Relaxed structures: amorphous Fe48Co22Si19P11

A learned potential made each cell by melting and quenching, and DFT then relaxed it at 0 K.

A cell of the glass, with its volume free (Co21Fe47P11Si19), relaxed in r2SCAN:
98
Lattice="10.4278 0 0 0 10.4278 0 0 0 10.4278" pbc="T T T"
Co 3.571 8.534 0.07
Fe 5.919 9.626 0.184
Co 9.073 2.016 0.37
P 3.418 0.334 0.606
Co 5.032 1.833 0.554
P 7.359 5.464 0.748
Fe 5.884 7.195 0.809
Fe 1.031 0.88 0.953
Co 8.753 7.092 1.012
Fe 9.434 4.535 1.124
P 1.273 4.586 1.174
Fe 2.98 3.121 1.433
Co 5.449 4.549 1.376
Fe 3.007 5.928 1.36
Si 1.823 7.809 1.402
Fe 10.268 9.037 1.618
Si 7.402 8.755 1.773
Co 7.106 0.881 1.961
P 9.355 0.817 2.127
Si 4.652 8.713 2.054
Co 0.412 6.325 2.325
Fe 0.19 2.777 2.41
Fe 2.453 9.73 2.35
P 5.654 2.601 2.461
Fe 7.809 3.37 2.537
Co 4.459 0.801 2.76
Si 3.899 4.801 3.044
Fe 7.525 5.787 3.086
Si 2.222 1.668 3.209
Si 9.139 7.554 3.269
Fe 5.234 6.709 3.378
Co 0.502 0.288 3.547
Fe 1.693 4.503 3.473
Co 8.54 9.733 3.492
Fe 2.703 6.998 3.675
Si 6.293 10.115 3.798
Co 5.804 4.235 3.936
Fe 9.691 4.502 3.954
Fe 8.827 1.833 4.157
Fe 4.157 8.962 4.18
Fe 6.203 1.849 4.514
Fe 6.996 8.042 4.503
Si 0.455 6.567 4.622
Fe 3.542 3.032 4.738
Si 1.787 9.281 4.737
P 3.979 0.616 4.876
Si 0.695 2.874 5.07
Si 7.709 3.899 5.156
Fe 3.86 5.442 5.294
Fe 8.591 6.339 5.349
Fe 9.688 8.545 5.473
Fe 1.962 1.09 5.611
Fe 6.275 5.898 5.626
Si 10.233 0.377 5.71
Fe 1.586 4.971 5.831
Si 4.818 7.681 5.907
Fe 7.976 10.38 5.922
Co 5.677 9.963 6.102
Fe 2.105 7.348 6.2
Fe 5.446 3.752 6.353
Fe 9.166 2.342 6.45
Co 3.356 9.582 6.615
Si 6.692 1.707 6.742
Fe 9.711 4.682 6.702
Co 7.436 8.171 6.816
Fe 4.26 1.634 6.857
Si 3.279 3.835 7.327
Fe 1.047 9.377 7.269
Co 1.195 2.984 7.545
Fe 9.807 7.066 7.497
Co 7.496 3.858 7.588
Fe 3.765 6.125 7.55
Si 7.459 6.102 7.612
P 2.213 0.881 7.741
Si 1.181 5.455 8.034
Co 9.247 9.526 7.966
Fe 6.746 10.045 8.336
Co 8.192 1.463 8.449
Fe 5.294 7.97 8.356
P 2.895 8.274 8.359
Fe 5.646 2.48 8.62
Si 9.551 3.279 8.697
Fe 4.324 10.398 8.79
Fe 0.177 0.998 8.876
Co 6.066 5.368 9.333
Fe 8.922 5.49 9.296
Fe 7.499 7.785 9.323
Fe 2.864 2.01 9.539
Co 2.575 4.581 9.525
P 9.76 7.995 9.655
Si 4.081 6.347 9.842
P 4.53 3.778 9.989
Fe 1.196 9.312 9.97
Fe 7.432 3.473 10.061
P 6.919 1.148 10.175
Co 0.793 3.022 10.179
Fe 0.699 6.31 10.194
Fe 8.782 10.04 10.356

A cell of the glass, with its volume free (Co23Fe49P11Si19), relaxed in r2SCAN:
102
Lattice="10.5409 0 0 0 10.5409 0 0 0 10.5409" pbc="T T T"
Co 9.652 8.841 0.143
Si 5.835 0.792 0.197
Co 5.617 3.348 0.162
Fe 3.293 1.755 0.31
Co 1.917 6.188 0.384
P 6.05 6.156 0.425
Fe 3.563 9.785 0.534
Si 1.406 8.408 0.588
Si 1.93 3.882 0.753
Fe 4.076 5.122 1.085
Fe 0.954 1.876 1.239
Fe 7.839 7.245 1.229
Fe 8 10.359 1.226
Co 5.74 9.215 1.304
P 8.325 3.748 1.394
Fe 10.361 4.775 1.525
Fe 0.121 10.201 1.872
Si 3.217 7.335 1.972
Fe 4.673 1.035 2.1
Fe 6.585 4.856 2.092
Fe 9.346 1.846 2.217
Co 0.264 7.204 2.174
Si 2.517 0.449 2.285
Fe 6.962 2.115 2.264
Si 4.96 3.313 2.448
Fe 5.467 7.065 2.514
P 9.144 8.594 2.55
Co 2.294 5.255 2.752
Fe 2.807 2.834 2.88
Co 1.978 8.933 2.883
P 6.439 0.007 3.036
Si 0.45 3.266 3.205
Co 7.104 8.463 3.387
Fe 4.366 9.371 3.372
Co 8.75 4.085 3.614
Fe 8.664 0.048 3.729
Fe 0.888 0.995 3.812
Fe 4.473 5.271 3.92
Si 7.048 5.97 4.031
Co 0.469 5.414 4.052
Co 9.106 6.873 4.135
Co 5.283 1.546 4.31
Co 3.367 7.394 4.341
Co 10.516 8.993 4.296
Fe 6.319 3.737 4.369
Si 7.722 1.969 4.511
Si 3.091 1.325 4.689
P 1.242 7.327 4.779
Fe 1.797 3.578 5.107
Co 2.281 9.794 5.135
Fe 9.947 2.227 5.23
Fe 5.77 7.502 5.333
Si 8.389 8.771 5.33
Fe 6.376 10.077 5.304
Fe 4.126 3.304 5.627
P 9.639 5.091 5.634
P 0.114 0.064 5.75
P 4.166 8.947 5.9
Fe 8.118 3.65 6.16
Fe 3.557 5.643 6.236
Fe 5.973 5.122 6.316
Fe 7.965 6.574 6.284
Fe 8.335 0.566 6.444
Fe 6.215 2.242 6.471
Co 4.207 0.482 6.572
Co 1.799 1.591 6.568
Co 10.152 7.771 6.592
Fe 1.089 5.694 6.746
Fe 2.435 7.744 6.766
Fe 0.063 3.385 7.288
Fe 7.249 8.657 7.445
P 6.225 0.159 7.474
Si 2.382 3.753 7.451
Fe 1.487 9.861 7.523
Fe 4.946 7.535 7.75
P 4.789 3.61 7.824
Fe 10.265 0.99 7.906
Si 8.504 2.366 8.115
Fe 9.389 5.339 8.076
P 7.045 6.086 8.212
Si 9.815 9.343 8.371
Co 6.887 3.763 8.476
Si 3.179 0.772 8.61
Fe 2.923 6.15 8.653
Co 5.297 1.671 8.756
Co 0.79 7.598 8.849
Fe 8.635 7.442 8.954
Si 2.933 8.596 9.001
Fe 7.881 0.072 9.106
Co 5.209 5.437 9.077
Fe 0.987 4.823 9.185
Fe 5.118 9.659 9.151
Fe 1.419 2.257 9.25
Fe 3.403 3.811 9.554
Fe 1.338 10.342 9.917
Fe 9.815 3.386 9.994
Si 7.017 8.641 10.058
Fe 7.936 5.113 10.222
Si 9.825 0.851 10.393
Fe 7.74 2.134 10.369
Si 10.071 6.458 10.496
Co 4.357 7.448 10.465

A cell of the glass, with its volume free (Co21Fe47P11Si19), relaxed in r2SCAN:
98
Lattice="10.3936 0 0 0 10.3936 0 0 0 10.3936" pbc="T T T"
Si 10.164 7.312 0.167
P 3.846 5.301 0.329
Fe 3.285 7.534 0.301
Fe 6.404 4.317 0.391
Si 7.464 8.66 0.532
Fe 6.029 0.468 0.637
Fe 9.908 9.794 0.561
Fe 2.313 3.745 0.946
Co 8.185 6.322 0.883
P 0.333 4.773 0.979
Fe 5.673 6.7 1.127
Si 4.966 8.863 1.062
Si 10.014 1.973 1.255
Co 8.813 3.967 1.533
Si 2.249 9.673 1.491
Fe 4.69 2.366 1.603
P 6.99 2.527 1.696
Fe 8.12 0.395 1.844
Fe 2.141 5.805 1.998
Co 0.846 8.133 2.055
Fe 2.336 1.56 2.165
Co 4.695 4.858 2.268
Fe 8.869 8.452 2.337
Co 4.208 0.016 2.456
Co 0.212 0.302 2.764
P 7.342 6.906 2.81
Fe 3.653 7.803 2.789
Fe 9.896 6.09 2.879
Fe 6.454 9.05 2.852
Co 0.475 3.318 3.008
Fe 7.186 4.686 3.26
Fe 6.265 1.072 3.393
Fe 8.604 2.397 3.419
Co 2.906 3.527 3.375
P 5.006 3.206 3.676
Si 1.594 7.041 3.834
Fe 2.188 9.7 3.986
Si 3.605 5.647 4.13
Si 10.143 8.63 4.208
Fe 5.56 6.985 4.265
Co 8.39 10.239 4.309
Co 3.965 1.388 4.534
Si 1.617 1.785 4.457
Si 9.502 4.487 4.537
Si 4.64 9.417 4.466
Fe 8.222 6.408 4.874
Fe 1.541 4.58 5.039
Si 7.073 8.522 5.161
Fe 6.234 2.865 5.326
Co 0.331 0.104 5.396
Si 6.18 5.093 5.423
Fe 3.116 7.767 5.393
P 8.1 1.819 5.508
Co 10.198 2.661 5.633
Co 0.321 6.675 5.59
Fe 6.245 0.251 5.783
Fe 3.661 3.661 5.9
Fe 3.165 10.265 6.269
Fe 4.327 6.011 6.417
Fe 9.121 8.467 6.365
Si 1.177 8.675 6.429
Fe 8.079 4.29 6.534
Fe 5.061 8.453 6.72
Si 4.845 1.875 6.793
P 1.669 3.033 6.935
Fe 8.945 0.479 6.968
P 9.052 6.323 7.114
Fe 6.799 6.782 7.067
Si 2.192 6.092 7.163
Fe 0.309 4.753 7.298
Co 0.788 1.15 7.547
Si 7.211 9.253 7.535
Co 7.019 1.858 7.616
Fe 5.658 4.225 7.609
Co 9.333 2.89 7.981
Co 0.434 7.182 8.147
Co 3.049 8.091 8.07
Fe 5.18 0.071 8.232
Fe 3.094 1.74 8.177
Fe 10.095 9.4 8.444
P 2.198 10.122 8.405
Fe 3.374 4.161 8.576
P 7.491 3.735 8.796
Fe 4.499 6.307 8.772
Fe 8.423 7.705 8.918
Si 9.712 1.161 9.268
Fe 0.959 3.288 9.261
Fe 5.692 8.376 9.256
Fe 5.487 2.279 9.42
Fe 9.393 5.191 9.397
Si 6.798 6.184 9.407
Co 7.748 10.305 9.411
Fe 1.719 5.855 9.655
Co 1.483 8.712 9.926
Fe 3.715 10.307 10.117
Fe 7.957 2.17 10.199
P 3.292 2.192 10.256
Co 1.344 0.983 10.353

A cell of the glass, with its volume free (Co23Fe49P11Si19), relaxed in r2SCAN:
102
Lattice="10.5352 0 0 0 10.5352 0 0 0 10.5352" pbc="T T T"
P 1.583 1.586 0.157
Fe 6.579 3.407 0.214
P 5.489 0.881 0.329
Fe 2.365 7.446 0.266
Fe 1.873 9.906 0.263
Fe 8.546 8.047 0.422
Co 7.666 1.319 0.545
Si 4.716 6.542 0.512
Fe 4.366 9.061 0.534
Fe 9.371 2.947 0.774
Co 0.153 6.209 0.837
Co 2.82 5.215 0.892
Fe 8.228 5.209 1.093
Fe 4.012 3.002 1.287
Fe 1.115 3.681 1.253
Fe 6.54 9.734 1.449
P 8.917 10.136 1.439
Fe 6.658 7.177 1.749
Fe 3.681 0.5 1.89
Fe 0.597 0.799 2.029
Fe 0.184 8.566 2.035
Fe 5.562 4.818 2.076
Si 2.592 8.946 2.245
Fe 5.88 1.806 2.319
Si 7.693 3.337 2.433
P 9.035 6.89 2.37
Co 3.924 7.049 2.528
Si 1.526 6.52 2.61
Co 8.601 1.23 2.895
P 10.263 2.748 2.891
Si 2.324 2.135 2.959
Co 10.125 4.962 3.005
Fe 2.865 4.467 3.168
Fe 4.883 9.234 3.201
Fe 8.067 8.87 3.264
P 6.673 0.178 3.677
Fe 7.646 5.344 3.727
Si 10.287 9.913 3.821
Si 4.557 3.081 3.88
Si 5.907 7.195 3.897
Fe 2.381 -0.001 4.143
Fe 10.062 7.534 4.297
Co 2.339 8.117 4.334
Fe 4.65 0.837 4.463
Fe 6.771 2.505 4.495
P 3.526 6.271 4.499
Fe 0.305 1.432 4.611
Co 9.114 3.111 4.841
Co 1.401 5.754 4.764
Fe 5.359 5.064 4.882
Fe 8.439 0.451 5.16
Fe 2.712 2.305 5.213
Fe 6.349 9.142 5.341
Si 4.066 9.322 5.501
Si 0.749 3.683 5.553
Fe 9.552 5.444 5.566
P 8.478 8.682 5.686
Fe 7.297 6.7 5.76
Si 7.304 4.311 5.993
Fe 3.134 4.445 6.04
Si 1.07 7.529 6.146
Fe 10.496 9.668 6.198
Si 5.984 0.66 6.381
P 1.602 0.771 6.36
Fe 5.113 2.873 6.4
Co 3.217 6.779 6.618
Fe 7.712 2.141 6.75
Si 5.345 7.566 6.742
Co 2.346 9.296 6.791
Co 9.57 7.373 6.965
Fe 10.01 1.338 7.148
Co 0.918 5.436 7.219
Fe 3.763 0.835 7.253
Fe 9.536 3.746 7.416
Fe 7.886 10.303 7.387
Fe 5.303 5.263 7.463
Co 1.812 2.941 7.561
Co 8.063 5.626 7.703
Fe 7.377 7.942 8.03
Fe 5.399 9.564 8.095
Co 6.818 3.695 8.382
Fe 1.451 7.502 8.499
Co 9.689 9.216 8.506
Fe 1.394 0.358 8.582
P 4.531 2.881 8.58
Si 2.847 5.488 8.646
Co 6.105 1.319 8.762
Co 4.452 7.261 8.879
Si 3.155 9.173 8.908
Si 8.432 1.776 8.97
Fe 9.579 6.561 9.172
Co 0.134 2.565 9.318
Co 0.76 4.837 9.548
P 8.758 4.344 9.568
Fe 3.616 0.903 9.701
Fe 7.642 9.983 9.691
Co 2.672 3.249 9.762
Co 4.71 4.677 9.815
Fe 6.831 5.91 9.784
Si 6.271 8.172 10.09
Fe 10.094 0.278 10.209
Si 0.225 8.328 10.269
